Relaxed crystal structures

Gd3Y5O12 (R-3), relaxed in r2SCAN:
{"group": "R-3", "cell": {"a": 15.086, "c": 9.275}, "sites": [["Y", "3b", 0, 0, 0.5], ["Y", "9d", 0.5, 0, 0.5], ["Gd", "18f", 0.1049, 0.1788, 0.1462], ["Y", "18f", 0.8947, 0.3226, 0.8554], ["O", "18f", 0.9168, 0.0726, 0.6125], ["O", "18f", 0.1683, 0.5989, 0.5578], ["O", "18f", 0.516, 0.9906, 0.2557], ["O", "18f", 0.394, 0.3337, 0.5746]]}
